Relaxed point defects in In3Ga5O12 (Ia-3d)

Each is one defect in a periodic cell, named by the atoms that it adds and removes. Nearby atoms may have rearranged, and its site needn't be the most stable one. Unless it was free, the lattice is the bulk crystal's, which may come from another functional.

One interstitial Al atom (AlGa20In12O48, charge +3), relaxed in r2SCAN:
81
Lattice="6.0544 6.0544 -6.0544 6.0544 6.0544 6.0544 6.0544 -6.0544 -6.0544" pbc="T T T"
O 12.143 0.409 -10.131
O 13.171 2.601 -9.104
Ga 10.65 -0.005 -9.04
Ga 9.018 3.04 -9
O 9.435 1.202 -8.379
Ga 12.078 3.013 -7.612
O 8.353 3.374 -7.19
O 7.873 -0.359 -6.74
O 11.41 1.805 -6.4
O 12.839 4.163 -6.401
Ga 9.077 -1.576 -6.076
Ga 12.174 5.973 -6.067
O 6.474 -4.098 -6.012
Ga 12.037 -0.031 -5.981
In 9.083 1.504 -6.045
In 15.126 4.53 -6.031
Ga 9.114 4.585 -6.041
O 6.766 1.807 -5.764
O 8.021 6.076 -5.627
O 10.231 -0.371 -5.313
O 13.927 6.324 -5.333
O 8.664 -3.069 -4.983
O 14.426 2.738 -4.834
O 9.782 3.372 -4.833
In 5.645 -2.626 -4.531
Ga 6.076 2.985 -4.547
In 12.109 3.018 -4.53
Al 7.569 7.558 -4.531
O 6.373 -0.627 -4.262
O 12.388 0.706 -4.229
O 11.757 5.352 -4.229
O 8.804 1.202 -3.733
O 15.496 4.898 -3.747
O 9.049 7.104 -3.436
O 4.876 2.318 -3.343
O 7.301 3.637 -3.337
O 13.319 8.36 -3.297
In 4.54 0.057 -3.083
Ga 15.158 3.09 -3.083
Ga 7.587 0.026 -3.039
In 10.597 0.002 -3.03
Ga 9.155 2.954 -2.996
Ga 10.542 6.014 -3.022
In 13.623 6.046 -3.019
Ga 9.134 9.127 -2.965
O 10.96 2.286 -2.656
O 13.319 3.713 -2.667
O 4.754 -2.259 -2.639
In 7.569 5.633 -2.606
O 8.805 -1.178 -2.395
O 2.709 1.235 -2.4
O 9.462 4.744 -2.238
O 11.75 6.776 -1.87
O 6.384 0.69 -1.837
O 5.676 5.265 -1.717
In 6.122 2.952 -1.504
Ga 12.114 3.049 -1.45
In 12.121 9.059 -1.503
O 3.801 3.396 -1.292
O 8.381 2.688 -1.172
O 9.703 8.794 -1.162
O 4.329 -0.388 -0.767
O 10.254 0.267 -0.612
O 7.837 6.364 -0.61
In 3.438 1.504 -0.402
O 11.336 4.32 -0.368
Ga 12.088 6.111 -0.063
Ga 9.05 1.487 0.031
Ga 9.061 7.575 0.043
Ga 12.057 12.047 -0.045
In 9.016 4.532 0.076
O 5.437 1.775 0.325
O 6.757 4.2 0.34
O 11.488 10.243 0.288
O 10.262 6.372 0.71
O 9.701 2.702 1.252
Ga 6.087 2.997 1.541
O 8.753 4.864 2.338
O 4.883 3.64 2.76
Ga 7.551 6.067 3.002
O 6.333 5.422 4.206
